Relaxed structures: C2/c Pd5B2(201) on R-3m TlSbTe2(0001)

3 cells of Pd5B2(201) on 8 of TlSbTe2(0001), with [13-2] along [1-540]; the film is strained by +3.5% and −0.4% in the plane and −1.8% along its normal. The learned potential PET-MAD placed the film on the substrate, for up to three pairs of terminations. DFT then relaxed up to 6 Å on each side of the interface, with the rest of the substrate held and the rest of the film rigid, and the same atoms of each slab alone.

The interface (36 B, 90 Pd, 24 Sb, 48 Te and 24 Tl atoms), relaxed in r2SCAN+rVV10:
222
Lattice="-11.1214 3.8526 0 -2.2243 -11.5577 0 0 0 48" pbc="T T F"
Tl -8.872 -7.701 6.993
Tl -11.096 -3.849 6.993
Tl -2.199 -3.849 6.993
Tl -4.423 0.004 6.993
Te -6.656 -8.985 8.944
Te -2.237 -8.994 8.894
Te -8.88 -5.132 8.944
Te -4.461 -5.141 8.894
Te -11.105 -1.28 8.944
Te -6.685 -1.289 8.894
Te -2.207 -1.28 8.944
Te -8.91 2.564 8.894
Sb -11.147 -6.435 10.503
Sb -2.25 -6.435 10.503
Sb -4.474 -2.582 10.503
Sb -6.698 1.271 10.503
Sb -4.502 -10.31 10.832
Sb -6.726 -6.457 10.832
Sb -8.951 -2.605 10.832
Sb -11.175 1.248 10.832
Te -8.897 -7.705 12.418
Te -4.449 -7.705 12.418
Te -11.121 -3.853 12.418
Te -6.673 -3.853 12.418
Te -2.224 -3.853 12.418
Te -8.897 0 12.418
Te -4.449 0 12.418
Te 0 0 12.418
Tl -6.673 -8.989 14.579
Tl -2.224 -8.989 14.579
Tl -8.897 -5.137 14.579
Tl -4.449 -5.137 14.579
Tl -11.121 -1.284 14.579
Tl -6.673 -1.284 14.579
Tl -2.224 -1.284 14.579
Tl -8.897 2.568 14.579
Te -4.449 -10.274 16.741
Te -11.121 -6.421 16.741
Te -6.673 -6.421 16.741
Te -2.224 -6.421 16.741
Te -8.897 -2.568 16.741
Te -4.449 -2.568 16.741
Te -11.121 1.284 16.741
Te -6.673 1.284 16.741
Sb -8.897 -7.705 18.457
Sb -4.449 -7.705 18.457
Sb -11.121 -3.853 18.457
Sb -6.673 -3.853 18.457
Sb -2.224 -3.853 18.457
Sb -8.897 0 18.457
Sb -4.449 0 18.457
Sb 0 0 18.457
Te -6.673 -8.989 20.173
Te -2.224 -8.989 20.173
Te -8.897 -5.137 20.173
Te -4.449 -5.137 20.173
Te -11.121 -1.284 20.173
Te -6.673 -1.284 20.173
Te -2.224 -1.284 20.173
Te -8.897 2.568 20.173
Tl -4.449 -10.274 22.334
Tl -11.121 -6.421 22.334
Tl -6.673 -6.421 22.334
Tl -2.224 -6.421 22.334
Tl -8.897 -2.568 22.334
Tl -4.449 -2.568 22.334
Tl -11.121 1.284 22.334
Tl -6.673 1.284 22.334
Te -11.019 -3.862 24.35
Te -8.802 -0.002 24.365
Te -8.963 -7.676 24.468
Te -4.541 -7.649 24.492
Te -11.056 3.567 24.572
Te -2.396 -3.722 24.697
Te -6.629 -3.527 24.657
Te -4.325 0.117 24.821
Sb -6.77 -8.889 25.919
Sb -1.816 -9.152 25.962
Sb -4.57 -5.041 25.994
Sb -8.864 2.407 25.988
Sb -11.188 -1.259 26.138
Sb -6.746 -0.868 26.806
Sb -8.187 -4.917 27.131
Te -2.163 -6.581 27.4
Te -10.785 -6.346 27.641
Sb -1.9 -1.531 27.643
Te -9.008 -2.327 28.124
Te -10.805 0.774 28.453
Te -5.31 -2.645 28.695
Tl -3.972 1.178 28.663
Te -3.065 -10.68 28.752
Te -7.225 1.262 29.033
Te -4.852 -7.454 29.259
Tl -8 -6.967 29.391
Tl -2.729 -4.419 29.454
Tl -11.566 -3.787 29.643
Pd -7.497 -4.033 29.829
Pd -11.884 -6.597 30.001
Pd -3.205 -1.447 29.978
Pd -9.619 -2.126 30.758
Pd -3.046 -8.693 30.865
Pd -5.38 0.31 30.888
Pd -11.238 0.378 31.213
Pd -6.129 -8.597 31.348
Pd -1.189 0.011 31.321
Pd -8.311 0.398 31.327
Pd -9.07 -8.652 31.375
Pd -4.592 -5.919 31.366
Pd -5.713 -2.466 31.41
B -1.682 -2.036 31.368
B -10.606 -7.177 31.536
Pd -1.668 -5.962 31.525
Pd -9.924 -5.154 31.477
B -6.23 -4.532 31.463
B -7.892 -1.585 31.77
B -3.647 0.98 31.837
Pd -9.752 2.816 31.848
Pd -7.456 -6.158 31.946
Pd -3.092 -3.485 32.003
B -12.65 -4.138 32.076
Pd -12.389 -6.081 32.722
Pd -7.96 -3.484 32.696
Pd -3.499 -0.859 32.753
B -9.898 0.975 32.935
B -7.689 -7.982 33.093
B -3.276 -5.336 33.116
Pd -4.468 -9.848 33.259
Pd -11.109 -3.396 33.272
Pd -0.854 -1.933 33.316
Pd -9.575 -1.051 33.308
Pd -6.698 -0.824 33.335
Pd -3.014 -7.435 33.392
Pd -9.751 -7.096 33.446
Pd -5.344 -4.447 33.421
Pd -5.136 1.535 33.367
B -2.834 -11.181 33.513
B -5.04 -2.148 33.542
B -9.47 -4.724 33.584
Pd -8.021 1.674 33.843
Pd -5.783 -7.318 33.874
Pd -1.309 -4.699 33.892
Pd -7.852 -5.56 34.696
Pd -3.404 -2.962 34.715
Pd -10.085 3.428 34.663
B -10.809 -1.637 35.075
B -6.402 0.926 35.108
B -4.181 -8.053 35.153
Pd -10.785 -5.385 35.223
Pd -1.852 -0.287 35.212
Pd -10.457 0.639 35.233
Pd -2.549 -9.463 35.287
Pd -8.24 -8.374 35.274
Pd -3.807 -5.76 35.27
Pd -9.197 -3.028 35.274
Pd -6.309 -2.805 35.262
Pd -4.753 -0.454 35.296
B -10.408 -7.485 35.511
B -5.945 -4.909 35.503
B -1.446 -2.374 35.452
Pd -5.634 -9.452 35.795
Pd -12.306 -3.006 35.806
Pd -7.881 -0.442 35.816
Pd -6.056 -6.77 36.576
Pd -1.607 -4.201 36.576
Pd -8.28 2.22 36.576
B -12.331 -4.869 36.827
B -7.882 -2.3 36.827
B -3.434 0.268 36.827
Pd -12.027 -6.981 37.124
Pd -7.578 -4.412 37.124
Pd -3.13 -1.844 37.124
Pd -3.494 -7.731 37.193
Pd -9.21 -6.744 37.184
Pd -4.761 -4.176 37.184
Pd -0.313 -1.607 37.184
Pd -10.167 -1.31 37.193
Pd -5.719 1.258 37.193
B -7.533 -8.119 37.355
B -3.084 -5.551 37.355
B -9.757 0.87 37.355
Pd -3.841 -10.67 37.755
Pd -10.514 -4.249 37.755
Pd -6.065 -1.681 37.755
Pd -5.833 -8.848 38.541
Pd -1.385 -6.279 38.541
Pd -8.058 0.142 38.541
B -13.205 -7.558 38.807
B -8.756 -4.99 38.807
B -4.307 -2.421 38.807
Pd -1.89 -9.126 38.862
Pd -8.563 -2.705 38.862
Pd -4.114 -0.136 38.862
Pd -7.13 -6.35 39.032
Pd -2.681 -3.781 39.032
Pd -9.354 2.64 39.032
Pd -8.689 -8.572 39.216
Pd -4.241 -6.003 39.216
Pd -10.913 0.418 39.216
B -4.033 -8.063 39.541
B -10.706 -1.643 39.541
B -6.257 0.926 39.541
Pd -10.171 -6.129 39.911
Pd -5.722 -3.561 39.911
Pd -1.274 -0.992 39.911
B -10.418 -8.11 40.49
B -5.969 -5.542 40.49
B -1.52 -2.974 40.49
Pd -3.994 -9.914 40.587
Pd -10.667 -3.493 40.587
Pd -6.218 -0.925 40.587
B -11.987 -5.071 40.651
B -7.538 -2.502 40.651
B -3.089 0.066 40.651
Pd -12.453 -7.113 40.846
Pd -8.005 -4.545 40.846
Pd -3.556 -1.976 40.846
Pd -2.443 -7.548 40.919
Pd -9.115 -1.127 40.919
Pd -4.667 1.442 40.919
Pd -5.553 -7.519 40.992
Pd -1.104 -4.951 40.992
Pd -7.777 1.47 40.992

The strained slab of C2/c Pd5B2(201) alone (36 B and 90 Pd atoms), relaxed in r2SCAN+rVV10:
126
Lattice="-11.1214 3.8526 0 -2.2243 -11.5577 0 0 0 24" pbc="T T F"
Pd -12.04 -6.377 6.671
Pd -7.588 -3.822 6.668
Pd -3.143 -1.244 6.671
Pd -3.061 -8.628 7.401
Pd -9.725 -2.208 7.398
Pd -5.285 0.361 7.4
Pd -6.063 -8.677 7.71
B -10.483 -7.16 7.743
Pd -1.61 -6.109 7.707
B -6.035 -4.595 7.743
B -1.587 -2.025 7.742
Pd -8.286 0.318 7.711
Pd -8.989 -8.683 7.775
Pd -4.54 -6.117 7.774
Pd -9.97 -5.019 7.835
Pd -5.527 -2.45 7.834
Pd -1.076 0.118 7.835
Pd -11.212 0.306 7.774
B -12.244 -4.311 7.91
B -7.793 -1.732 7.918
B -3.348 0.829 7.914
Pd -7.451 -6.135 8.237
Pd -3.004 -3.563 8.237
Pd -9.676 2.86 8.237
B -7.565 -8.024 9.241
B -3.109 -5.457 9.229
B -9.79 0.968 9.239
Pd -12.341 -5.964 9.267
Pd -7.891 -3.397 9.263
Pd -3.444 -0.828 9.266
Pd -4.444 -9.793 9.631
Pd -11.116 -3.372 9.63
Pd -6.669 -0.804 9.632
Pd -9.723 -7.045 9.727
Pd -5.274 -4.476 9.726
Pd -0.826 -1.909 9.726
Pd -2.85 -7.453 9.804
Pd -9.524 -1.032 9.802
Pd -5.075 1.535 9.804
B -2.799 -11.111 9.937
B -9.471 -4.688 9.938
B -5.023 -2.123 9.936
Pd -5.757 -7.293 10.196
Pd -1.309 -4.724 10.195
Pd -7.982 1.698 10.196
Pd -7.825 -5.556 11.042
Pd -3.377 -2.988 11.043
Pd -10.051 3.433 11.043
B -4.144 -8.032 11.439
B -10.817 -1.612 11.439
B -6.369 0.957 11.441
Pd -8.224 -8.327 11.628
Pd -3.775 -5.758 11.629
Pd -10.746 -5.398 11.59
Pd -6.297 -2.83 11.589
Pd -1.849 -0.262 11.59
Pd -10.449 0.662 11.628
Pd -2.549 -9.466 11.688
Pd -9.221 -3.044 11.687
Pd -4.773 -0.477 11.688
B -10.346 -7.492 11.823
B -5.895 -4.924 11.822
B -1.448 -2.355 11.822
Pd -5.622 -9.43 12.163
Pd -12.295 -3.009 12.162
Pd -7.847 -0.441 12.162
Pd -6.047 -6.765 12.936
Pd -1.599 -4.197 12.936
Pd -8.271 2.224 12.936
B -12.322 -4.864 13.187
B -7.874 -2.296 13.187
B -3.425 0.273 13.187
Pd -12.018 -6.976 13.483
Pd -9.201 -6.739 13.544
Pd -7.57 -4.407 13.483
Pd -4.753 -4.171 13.544
Pd -3.121 -1.839 13.483
Pd -11.426 2.25 13.544
Pd -3.486 -7.726 13.553
Pd -10.159 -1.305 13.553
Pd -5.71 1.263 13.553
B -7.524 -8.114 13.715
B -3.076 -5.546 13.715
B -9.748 0.875 13.715
Pd -3.832 -10.665 14.114
Pd -10.505 -4.244 14.114
Pd -6.057 -1.676 14.114
Pd -5.825 -8.843 14.9
Pd -1.376 -6.274 14.9
Pd -8.049 0.147 14.9
Pd -1.881 -9.121 15.222
B -13.196 -7.553 15.167
B -8.747 -4.985 15.167
Pd -8.554 -2.7 15.222
B -4.299 -2.417 15.167
Pd -4.105 -0.131 15.222
Pd -7.121 -6.345 15.391
Pd -2.673 -3.776 15.391
Pd -9.346 2.645 15.391
Pd -8.681 -8.567 15.576
Pd -4.232 -5.998 15.576
Pd -10.905 0.423 15.576
B -4.024 -8.059 15.901
B -10.697 -1.638 15.901
B -6.249 0.931 15.901
Pd -10.162 -6.124 16.271
Pd -5.714 -3.556 16.271
Pd -1.265 -0.987 16.271
B -10.409 -8.105 16.849
B -5.96 -5.537 16.849
B -1.512 -2.969 16.849
Pd -3.985 -9.909 16.947
Pd -10.658 -3.489 16.947
Pd -6.209 -0.92 16.947
B -11.978 -5.066 17.011
B -7.529 -2.497 17.011
B -3.081 0.071 17.011
Pd -12.444 -7.108 17.205
Pd -7.996 -4.54 17.205
Pd -3.547 -1.971 17.205
Pd -2.434 -7.543 17.279
Pd -9.107 -1.122 17.279
Pd -4.658 1.446 17.279
Pd -5.544 -7.515 17.352
Pd -1.096 -4.946 17.352
Pd -7.768 1.475 17.352

The interface (36 B, 90 Pd, 24 Sb, 48 Te and 24 Tl atoms), relaxed in r2SCAN+rVV10:
222
Lattice="-11.1214 3.8526 0 -2.2243 -11.5577 0 0 0 48" pbc="T T F"
Tl -8.872 -7.701 7.014
Tl -11.096 -3.849 7.014
Tl -2.199 -3.849 7.014
Tl -4.423 0.004 7.014
Te -2.237 -8.994 8.915
Te -4.461 -5.141 8.915
Te -6.685 -1.289 8.915
Te -8.91 2.564 8.915
Te -6.656 -8.985 8.966
Te -8.88 -5.132 8.966
Te -11.105 -1.28 8.966
Te -2.207 -1.28 8.966
Sb -11.147 -6.435 10.524
Sb -2.25 -6.435 10.524
Sb -4.474 -2.582 10.524
Sb -6.698 1.271 10.524
Sb -4.502 -10.31 10.853
Sb -6.726 -6.457 10.853
Sb -8.951 -2.605 10.853
Sb -11.175 1.248 10.853
Te -8.897 -7.705 12.439
Te -4.449 -7.705 12.439
Te -11.121 -3.853 12.439
Te -6.673 -3.853 12.439
Te -2.224 -3.853 12.439
Te -8.897 0 12.439
Te -4.449 0 12.439
Te 0 0 12.439
Tl -6.673 -8.989 14.6
Tl -2.224 -8.989 14.6
Tl -8.897 -5.137 14.6
Tl -4.449 -5.137 14.6
Tl -11.121 -1.284 14.6
Tl -6.673 -1.284 14.6
Tl -2.224 -1.284 14.6
Tl -8.897 2.568 14.6
Te -4.449 -10.274 16.762
Te -11.121 -6.421 16.762
Te -6.673 -6.421 16.762
Te -2.224 -6.421 16.762
Te -8.897 -2.568 16.762
Te -4.449 -2.568 16.762
Te -11.121 1.284 16.762
Te -6.673 1.284 16.762
Sb -8.897 -7.705 18.478
Sb -4.449 -7.705 18.478
Sb -11.121 -3.853 18.478
Sb -6.673 -3.853 18.478
Sb -2.224 -3.853 18.478
Sb -8.897 0 18.478
Sb -4.449 0 18.478
Sb 0 0 18.478
Te -6.673 -8.989 20.194
Te -2.224 -8.989 20.194
Te -8.897 -5.137 20.194
Te -4.449 -5.137 20.194
Te -11.121 -1.284 20.194
Te -6.673 -1.284 20.194
Te -2.224 -1.284 20.194
Te -8.897 2.568 20.194
Tl -4.449 -10.274 22.355
Tl -11.121 -6.421 22.355
Tl -6.673 -6.421 22.355
Tl -2.224 -6.421 22.355
Tl -8.897 -2.568 22.355
Tl -4.449 -2.568 22.355
Tl -11.121 1.284 22.355
Tl -6.673 1.284 22.355
Te -11.105 -3.941 24.276
Te -2.292 -11.528 24.494
Te -8.861 -7.511 24.506
Te -8.852 -0.117 24.471
Te -2.325 -3.968 24.603
Te -6.489 -3.74 24.625
Te -4.447 0.243 24.737
Te -4.556 -7.657 24.872
Sb -8.758 2.463 26.033
Sb -11.318 -1.46 26.057
Sb -1.837 -9.256 26.33
Sb -6.894 -8.807 26.345
Sb -4.724 -5.18 26.371
Sb -8.78 -4.819 26.449
Sb -2.157 -1.301 26.441
Sb -6.611 -1.075 26.583
Te -10.978 1.034 27.503
Te -10.715 -6.556 27.789
Te -6.99 1.339 28.175
Te -6.984 -6.068 28.359
Te -4.48 -2.201 28.366
Te -2.892 -11.073 28.471
Te -8.666 -2.476 28.462
Tl -2.343 -4.787 28.634
Tl -3.652 1.214 28.733
Tl -11.766 -3.565 28.765
Te -4.073 -7.576 29.25
Pd -0.733 -2.819 29.941
Pd -11.623 -6.303 30.3
Pd -7.357 -4.027 30.331
Tl -9.561 2.491 30.401
Pd -3.135 -1.357 30.536
Pd -5.967 -1.475 30.749
Pd -3.803 -10.396 30.911
Pd -8.957 -1.379 30.939
Pd -7.872 -6.863 30.997
Pd -10.283 -3.852 31.043
Pd -2.159 -7.966 31.113
B -3.962 -6.272 31.135
Pd -3.409 -4.2 31.113
Pd -7.321 0.982 31.076
B -10.624 -0.1 31.174
Pd -4.535 1.104 31.24
B -8.307 -8.924 31.266
B -9.919 -5.912 31.388
B -5.685 -3.371 31.43
Pd -12.006 -1.553 31.415
Pd -5.279 -7.997 31.543
B -1.38 -0.878 31.481
Pd -5.666 -5.301 32.213
Pd -10.055 -7.891 32.259
Pd -1.142 -2.697 32.494
B -7.589 -0.671 32.548
B -11.921 -3.338 32.651
Pd -10.917 3.743 32.706
B -5.324 -9.751 32.754
Pd -11.615 -5.415 32.937
Pd -8.736 -5.111 32.934
Pd -7.242 -2.738 32.873
Pd -4.386 -2.548 32.947
Pd -9.559 0.298 32.912
Pd -3.016 -6.235 33.013
Pd -2.715 -0.236 33.035
Pd -7.447 -8.713 33.113
B -7.141 -6.473 33.225
B -2.732 -3.926 33.215
Pd -3.38 -9.104 33.412
Pd -5.714 -0.105 33.383
B -9.312 2.566 33.417
Pd -10.103 -2.549 33.474
Pd -5.429 -7.284 34.276
Pd -1.065 -4.762 34.333
Pd -7.627 1.689 34.264
B -8.455 -3.413 34.618
B -12.893 -5.961 34.656
B -4.06 -0.866 34.668
Pd -6.802 -4.778 34.837
Pd -4.002 -4.568 34.844
Pd -12.562 -3.702 34.82
Pd -8.121 -1.094 34.83
Pd -10.688 1.818 34.823
Pd -5.92 -10.11 34.86
Pd -11.306 -7.381 34.858
Pd -8.456 -7.075 34.885
Pd -2.424 -2.273 34.92
B -10.236 -0.262 35.041
B -3.557 -6.648 35.13
B -8.052 -9.173 35.189
Pd -3.268 -11.179 35.375
Pd -9.974 -4.727 35.411
Pd -5.556 -2.168 35.425
Pd -3.707 -8.493 36.217
Pd -10.38 -2.072 36.217
Pd -5.931 0.496 36.217
B -10.035 -6.611 36.464
B -5.586 -4.043 36.464
B -1.138 -1.474 36.464
Pd -12.254 -5.68 36.729
Pd -7.806 -3.112 36.729
Pd -3.357 -0.543 36.729
Pd -9.656 -8.705 36.78
Pd -6.828 -8.433 36.752
Pd -5.207 -6.136 36.78
Pd -2.379 -5.865 36.752
Pd -0.758 -3.568 36.78
Pd -9.052 0.556 36.752
B -5.185 -9.853 36.94
B -11.858 -3.432 36.94
B -7.41 -0.863 36.94
Pd -8.196 -5.987 37.328
Pd -3.747 -3.418 37.328
Pd -10.42 3.003 37.328
Pd -3.527 -10.603 38.156
Pd -10.2 -4.182 38.156
Pd -5.751 -1.614 38.156
Pd -10.745 -7.025 38.514
B -6.452 -6.743 38.462
Pd -6.296 -4.457 38.514
B -2.003 -4.175 38.462
Pd -1.848 -1.889 38.514
B -8.676 2.246 38.462
Pd -2 -7.86 38.606
Pd -8.673 -1.439 38.606
Pd -4.225 1.129 38.606
Pd -4.837 -8.11 38.731
Pd -11.51 -1.689 38.731
Pd -7.061 0.879 38.731
B -12.85 -6.008 39.137
B -8.402 -3.439 39.137
B -3.953 -0.871 39.137
Pd -8.015 -7.855 39.404
Pd -3.567 -5.286 39.404
Pd -10.24 1.135 39.404
Pd -12.865 -7.829 40.231
B -3.572 -7.25 40.227
Pd -8.416 -5.261 40.231
Pd -3.968 -2.692 40.231
B -10.245 -0.828 40.227
B -5.797 1.74 40.227
B -9.779 -6.811 40.312
B -5.331 -4.242 40.312
B -0.882 -1.674 40.312
Pd -5.779 -6.318 40.511
Pd -11.338 -5.365 40.528
Pd -1.331 -3.749 40.511
Pd -6.889 -2.797 40.528
Pd -2.441 -0.229 40.528
Pd -8.004 2.672 40.511
Pd -3.195 -9.25 40.663
Pd -9.868 -2.829 40.663
Pd -5.419 -0.26 40.663
Pd -6.204 -9.242 40.981
Pd -1.755 -6.674 40.981
Pd -8.428 -0.253 40.981

The strained slab of C2/c Pd5B2(201) alone (36 B and 90 Pd atoms), relaxed in r2SCAN+rVV10:
126
Lattice="-11.1214 3.8526 0 -2.2243 -11.5577 0 0 0 24" pbc="T T F"
Pd -11.857 -6.543 6.835
Pd -7.409 -3.974 6.835
Pd -2.959 -1.406 6.835
Pd -3.778 -10.355 7.179
Pd -10.451 -3.934 7.179
Pd -6.002 -1.366 7.179
Pd -2.271 -7.841 7.282
Pd -7.808 -6.884 7.272
Pd -3.359 -4.316 7.271
Pd -8.944 -1.421 7.283
Pd -4.495 1.148 7.282
Pd -10.033 2.105 7.271
B -8.288 -8.952 7.431
B -3.839 -6.383 7.43
B -10.512 0.037 7.43
B -10.04 -5.945 7.531
B -5.591 -3.377 7.531
B -1.141 -0.808 7.53
Pd -5.205 -7.928 7.624
Pd -11.878 -1.507 7.624
Pd -7.43 1.061 7.624
Pd -10.024 -7.87 8.443
Pd -5.575 -5.301 8.443
Pd -1.126 -2.732 8.444
B -5.264 -9.761 8.769
B -11.937 -3.34 8.77
B -7.489 -0.771 8.771
Pd -13.225 -7.687 9.063
Pd -8.776 -5.119 9.063
Pd -4.327 -2.551 9.063
Pd -11.615 -5.366 9.224
Pd -7.167 -2.797 9.224
Pd -2.718 -0.229 9.224
Pd -7.365 -8.771 9.266
B -7.142 -6.468 9.339
Pd -2.917 -6.203 9.266
B -2.694 -3.9 9.339
Pd -9.59 0.219 9.266
B -9.366 2.521 9.339
Pd -3.413 -9.035 9.65
Pd -10.086 -2.614 9.651
Pd -5.637 -0.045 9.65
Pd -5.434 -7.26 10.471
Pd -0.986 -4.692 10.471
Pd -7.658 1.729 10.47
B -12.904 -5.986 10.847
B -8.455 -3.418 10.847
B -4.007 -0.85 10.847
Pd -8.425 -7.107 11.024
Pd -3.977 -4.538 11.024
Pd -10.65 1.883 11.024
Pd -5.851 -10.084 11.059
Pd -11.265 -7.395 11.059
Pd -6.816 -4.827 11.059
Pd -12.524 -3.663 11.059
Pd -2.368 -2.259 11.059
Pd -8.076 -1.094 11.059
B -8.009 -9.204 11.328
B -3.561 -6.636 11.328
B -10.234 -0.215 11.328
Pd -3.279 -11.166 11.597
Pd -9.952 -4.745 11.597
Pd -5.503 -2.177 11.597
Pd -3.688 -8.487 12.408
Pd -10.361 -2.066 12.408
Pd -5.913 0.502 12.408
B -10.016 -6.605 12.656
B -5.567 -4.037 12.656
B -1.119 -1.468 12.656
Pd -6.809 -8.427 12.943
Pd -2.361 -5.859 12.943
Pd -12.235 -5.674 12.921
Pd -7.787 -3.106 12.921
Pd -3.338 -0.537 12.921
Pd -9.033 0.562 12.943
Pd -9.637 -8.699 12.972
Pd -5.188 -6.13 12.972
Pd -0.74 -3.562 12.972
B -5.167 -9.847 13.131
B -11.839 -3.426 13.131
B -7.391 -0.857 13.131
Pd -8.177 -5.981 13.52
Pd -3.728 -3.412 13.52
Pd -10.401 3.009 13.52
Pd -3.508 -10.597 14.347
Pd -10.181 -4.176 14.347
Pd -5.732 -1.608 14.347
Pd -10.726 -7.019 14.706
B -6.433 -6.737 14.654
Pd -6.277 -4.451 14.706
B -1.984 -4.169 14.654
Pd -1.829 -1.883 14.706
B -8.657 2.252 14.654
Pd -1.982 -7.854 14.798
Pd -8.655 -1.433 14.798
Pd -4.206 1.135 14.798
Pd -4.818 -8.104 14.923
Pd -11.491 -1.683 14.923
Pd -7.042 0.885 14.923
B -12.831 -6.002 15.328
B -8.383 -3.433 15.328
B -3.934 -0.865 15.328
Pd -7.997 -7.849 15.595
Pd -3.548 -5.28 15.595
Pd -10.221 1.141 15.595
Pd -12.846 -7.823 16.422
B -3.554 -7.244 16.419
Pd -8.397 -5.255 16.422
Pd -3.949 -2.686 16.422
B -10.227 -0.823 16.419
B -5.778 1.746 16.419
B -9.761 -6.805 16.503
B -5.312 -4.236 16.503
B -0.864 -1.668 16.503
Pd -5.761 -6.312 16.703
Pd -11.319 -5.359 16.719
Pd -1.312 -3.744 16.703
Pd -6.87 -2.791 16.719
Pd -2.422 -0.223 16.719
Pd -7.985 2.678 16.703
Pd -3.176 -9.244 16.855
Pd -9.849 -2.823 16.855
Pd -5.401 -0.254 16.855
Pd -6.185 -9.236 17.173
Pd -1.737 -6.668 17.173
Pd -8.409 -0.247 17.173
